Relaxed structures from a DFT study of rutile TiO2 with 1 Al for Ti and 1 Ta for Ti in 8 formula units; lowest arrangement found, (101) film clamped to the lattice of MoO2

They can include metastable forms, forms that only their symmetry keeps from distorting, and reference structures, such as a clean host or a free molecule. Many lattices were held, and may come from another functional. Learned potentials proposed many of the starting structures, and made any amorphous part.

A crystal, started in the rutile structure (1 Al, 16 O, 1 Ta and 6 Ti atoms), loosely relaxed in PBEsol while clamped as a (101) film:
24
Lattice="4.621 4.8442 0.1378 4.6412 -4.8468 0.14 -4.2009 -0.0151 -5.9653" pbc="T T T"
Ti 0.507 0.143 -5.754
O -0.968 3.269 -5.833
O -0.59 0.854 -4.413
Ti 2.794 2.464 -4.373
Ti 2.422 -2.487 -4.293
O 1.241 -0.955 -4.318
O 4.002 0.872 -4.273
O 1.24 3.891 -4.319
Ti 0.282 0.122 -2.88
O 1.612 -3.368 -2.85
O 3.442 -1.57 -2.754
Ta 4.751 -0.137 -2.78
O 1.577 1.46 -2.846
O 3.42 3.253 -2.789
O 3.817 -3.988 -1.35
Al 2.438 -2.502 -1.386
O 1.011 -0.964 -1.408
Ti 2.394 2.449 -1.395
O 3.81 0.865 -1.348
O 5.704 -0.946 -1.248
Ti 4.581 4.654 0.04
O 3.217 -1.587 0.072
O 6.016 1.482 0.146
O 6.024 -3.354 0.181

A crystal, started in the rutile structure (1 Al, 16 O, 1 Ta and 6 Ti atoms), relaxed in PBEsol while clamped as a (101) film:
24
Lattice="4.6213 4.842 0.1378 4.6415 -4.8491 0.14 -4.2018 -0.0083 -5.9654" pbc="T T T"
O 1.822 -3.329 -5.769
Ti 0.213 -0.112 -5.758
O 3.648 -1.529 -5.684
O -0.625 0.874 -4.406
Ti 2.518 2.266 -4.362
Ti 2.642 -2.211 -4.291
O 1.23 -0.91 -4.315
O 3.994 0.925 -4.273
O 1.228 3.954 -4.316
Ti 0.058 -0.033 -2.871
O 1.597 1.54 -2.883
O 1.606 -3.315 -2.818
O 3.437 -1.512 -2.762
Ta 4.915 0.101 -2.754
O 3.427 3.35 -2.762
O 3.821 -3.924 -1.354
Al 2.434 -2.408 -1.382
O 1.034 -0.869 -1.403
Ti 2.395 2.496 -1.406
O 3.783 0.906 -1.341
O 5.663 -0.934 -1.245
Ti 0.17 0.101 -0.064
O 3.217 -1.505 0.084
O 6.025 1.565 0.124

A crystal, started in the rutile structure (1 Al, 16 O, 1 Ta and 6 Ti atoms), relaxed in r2SCAN+rVV10 while clamped as a (101) film:
24
Lattice="4.6088 4.8412 0.1372 4.6343 -4.8549 0.1388 -4.1677 -0.004 -5.9768" pbc="T T T"
O 1.838 -3.33 -5.782
Ti 0.246 -0.117 -5.769
O -0.963 3.321 -5.832
O -0.612 0.873 -4.419
Ti 2.533 2.269 -4.376
Ti 2.659 -2.226 -4.299
O 1.249 -0.911 -4.326
O 3.999 0.92 -4.282
O 1.245 3.961 -4.32
Ti 0.083 -0.012 -2.874
O 1.596 1.539 -2.895
O 1.61 -3.31 -2.818
O 3.442 -1.517 -2.764
Ta 4.919 0.092 -2.757
O 3.434 3.345 -2.767
O 3.814 -3.929 -1.362
Al 2.426 -2.401 -1.386
O 1.042 -0.869 -1.403
Ti 2.416 2.488 -1.412
O 3.776 0.904 -1.349
O 5.66 -0.933 -1.248
Ti 0.161 0.1 -0.062
O 3.213 -1.514 0.076
O 6.007 1.566 0.119

A crystal, started in the rutile structure (1 Al, 16 O, 1 Ta and 6 Ti atoms), relaxed in LDA while clamped as a (101) film:
24
Lattice="4.571 4.8056 0.1309 4.5993 -4.8228 0.1332 -4.1257 -0.0011 -5.9144" pbc="T T T"
O -0.941 3.307 -5.771
O 1.835 -3.304 -5.726
Ti 0.268 -0.101 -5.712
O -0.601 0.883 -4.377
Ti 2.645 -2.229 -4.264
O 1.248 -0.9 -4.274
O 3.971 0.914 -4.257
Ti 2.522 2.265 -4.334
O 1.244 3.925 -4.283
Ti 0.097 -0.018 -2.855
O 1.586 1.527 -2.865
O 1.607 -3.289 -2.806
O 3.428 -1.501 -2.739
Ta 4.876 0.075 -2.739
O 3.409 3.323 -2.748
O 3.786 -3.9 -1.353
Al 2.411 -2.389 -1.374
O 1.036 -0.865 -1.389
Ti 2.399 2.463 -1.398
O 3.743 0.904 -1.339
O 5.62 -0.927 -1.226
Ti 0.141 0.094 -0.064
O 3.188 -1.499 0.086
O 5.947 1.543 0.112
